Relaxed structures: MgI2 on ZrSeS

In the stack, the two sheets are strained by up to about 3% to share a cell.

The stack (I14Mg7S9Se9Zr9), relaxed in r2SCAN+rVV10:
48
Lattice="11.1021 0 0 -5.551 9.6147 0 0 0 23.9256" pbc="T T F"
Se 1.852 1.072 6.982
Se 5.553 1.07 6.984
Se 9.248 1.07 6.982
Se 0 4.275 6.987
Se 3.702 4.271 6.984
Se 7.403 4.271 6.984
Se -1.846 7.479 6.985
Se 1.849 7.476 6.985
Se 5.552 7.476 6.981
Zr 0 0.001 8.609
Zr 3.703 0.003 8.616
Zr 7.401 0 8.618
Zr -1.851 3.205 8.618
Zr 1.851 3.205 8.617
Zr 5.552 3.204 8.62
Zr -3.698 6.409 8.613
Zr 0.001 6.41 8.619
Zr 3.702 6.407 8.614
S -0.006 2.134 10.014
S 3.699 2.141 10.025
S 7.401 2.132 10.028
S -1.849 5.345 10.024
S 1.855 5.339 10.026
S 5.559 5.342 10.017
S 0 8.55 10.025
S 3.704 8.54 10.008
S -3.701 8.552 10.002
I 5.072 1.083 13.583
I 1.115 2.461 13.598
I 8.239 3.833 13.583
I 4.268 5.206 13.589
I 0.305 6.579 13.585
I -3.655 7.942 13.607
I 3.48 9.34 13.603
Mg 2.68 7.035 15.246
Mg 0.306 0.165 15.254
Mg 7.439 1.55 15.253
Mg 3.491 2.926 15.253
Mg -0.492 4.287 15.26
Mg 6.654 5.658 15.255
Mg -1.283 8.411 15.265
I 2.69 0.63 16.913
I 9.826 2.003 16.914
I 5.861 3.375 16.914
I 1.896 4.749 16.915
I -2.068 6.12 16.916
I 5.067 7.494 16.912
I 1.103 8.869 16.913
